Relaxed structures from a DFT study of the reaction H* + H* → H2(g) (recombinative desorption) at the two atoms of one dimer (Si-H and Si-H) on H-covered Si(001)-2×1, with one C atom in the nearest like top site that isn't bonded to the site

They can include metastable forms and reference structures, such as a clean host or a free molecule. Learned potentials proposed many of the starting structures, and made any amorphous part.

A slab (CH48Si111), relaxed in r2SCAN+rVV10 with the first 64 atoms held:
160
Lattice="15.3748 0 0 0 15.3748 0 0 0 25" pbc="T T F"
H 1.922 0.789 6
H 5.766 0.789 6
H 9.609 0.789 6
H 13.453 0.789 6
H 1.922 3.055 6
H 5.766 3.055 6
H 9.609 3.055 6
H 13.453 3.055 6
H 1.922 4.633 6
H 5.766 4.633 6
H 9.609 4.633 6
H 13.453 4.633 6
H 1.922 6.899 6
H 5.766 6.899 6
H 9.609 6.899 6
H 13.453 6.899 6
H 1.922 8.476 6
H 5.766 8.476 6
H 9.609 8.476 6
H 13.453 8.476 6
H 1.922 10.742 6
H 5.766 10.742 6
H 9.609 10.742 6
H 13.453 10.742 6
H 1.922 12.32 6
H 5.766 12.32 6
H 9.609 12.32 6
H 13.453 12.32 6
H 1.922 14.586 6
H 5.766 14.586 6
H 9.609 14.586 6
H 13.453 14.586 6
Si 1.922 1.922 6.968
Si 5.766 1.922 6.968
Si 9.609 1.922 6.968
Si 13.453 1.922 6.968
Si 1.922 5.766 6.968
Si 5.766 5.766 6.968
Si 9.609 5.766 6.968
Si 13.453 5.766 6.968
Si 1.922 9.609 6.968
Si 5.766 9.609 6.968
Si 9.609 9.609 6.968
Si 13.453 9.609 6.968
Si 1.922 13.453 6.968
Si 5.766 13.453 6.968
Si 9.609 13.453 6.968
Si 13.453 13.453 6.968
Si 0 1.922 8.327
Si 3.844 1.922 8.327
Si 7.687 1.922 8.327
Si 11.531 1.922 8.327
Si 0 5.766 8.327
Si 3.844 5.766 8.327
Si 7.687 5.766 8.327
Si 11.531 5.766 8.327
Si 0 9.609 8.327
Si 3.844 9.609 8.327
Si 7.687 9.609 8.327
Si 11.531 9.609 8.327
Si 0 13.453 8.327
Si 3.844 13.453 8.327
Si 7.687 13.453 8.327
Si 11.531 13.453 8.327
Si 3.886 0.007 9.696
Si 11.568 -0.001 9.683
Si 15.338 0.003 9.691
Si 3.869 3.844 9.674
Si 7.652 3.844 9.674
Si 11.585 3.844 9.663
Si 15.347 3.844 9.683
Si 3.886 7.681 9.696
Si 7.644 7.689 9.678
Si 11.568 7.689 9.683
Si 15.338 7.684 9.691
Si 3.878 11.531 9.688
Si 7.654 11.531 9.688
Si 11.555 11.531 9.693
Si 15.337 11.531 9.687
Si 7.644 15.373 9.678
Si 9.63 3.843 10.907
Si 9.601 7.712 10.933
Si 9.601 15.35 10.933
Si 1.923 0.003 10.961
Si 1.924 3.844 10.959
Si 1.923 7.684 10.96
Si 1.92 11.531 10.959
Si 9.599 11.531 10.977
Si 13.445 0.01 11.142
Si 5.753 3.844 11.104
Si 13.458 3.844 11.12
Si 13.445 7.678 11.143
Si 5.77 11.531 11.134
Si 13.447 11.531 11.133
Si 5.781 0.023 11.153
Si 5.781 7.664 11.153
Si 9.621 1.912 12.197
Si 9.621 5.775 12.197
Si 1.927 1.925 12.278
Si 1.927 5.763 12.278
Si 1.919 9.608 12.274
Si 9.598 9.603 12.288
Si 1.92 13.454 12.274
Si 9.598 13.459 12.289
Si 13.436 1.946 12.543
Si 13.436 5.742 12.543
Si 5.769 9.6 12.533
Si 13.444 9.606 12.538
Si 5.769 13.462 12.533
Si 13.444 13.456 12.538
Si 5.805 1.972 12.553
Si 5.806 5.716 12.553
Si 7.892 2.16 13.741
Si 7.892 5.527 13.741
Si 11.37 5.741 13.75
Si 0.107 1.928 13.77
Si 3.748 1.932 13.769
Si 11.37 1.946 13.75
Si 0.107 5.76 13.77
Si 3.748 5.755 13.769
Si 7.789 9.548 13.789
Si 0.108 9.607 13.77
Si 3.734 9.607 13.766
Si 11.41 9.599 13.782
Si 0.108 13.455 13.77
Si 3.734 13.455 13.766
Si 7.789 13.514 13.789
Si 11.411 13.463 13.782
C 8.437 3.844 14.584
Si 10.405 3.844 14.813
Si 0.721 0.004 14.986
Si 3.131 0.006 14.983
Si 10.797 0.029 14.98
Si 8.394 0.146 14.968
Si 0.717 3.844 14.996
Si 3.122 3.844 14.995
Si 8.394 7.541 14.967
Si 0.721 7.683 14.985
Si 3.131 7.681 14.982
Si 10.797 7.658 14.98
Si 0.719 11.531 14.987
Si 3.127 11.531 14.985
Si 8.389 11.531 14.99
Si 10.798 11.531 14.99
H 8.047 3.844 15.611
H 10.646 3.844 16.286
H 0.191 0.004 16.382
H 3.663 0.002 16.379
H 7.867 0.125 16.366
H 11.337 0.056 16.372
H 0.178 3.844 16.388
H 3.66 3.844 16.389
H 7.867 7.561 16.366
H 11.337 7.631 16.372
H 0.192 7.683 16.382
H 3.662 7.687 16.378
H 0.185 11.53 16.382
H 3.663 11.531 16.379
H 7.87 11.531 16.39
H 11.327 11.531 16.387
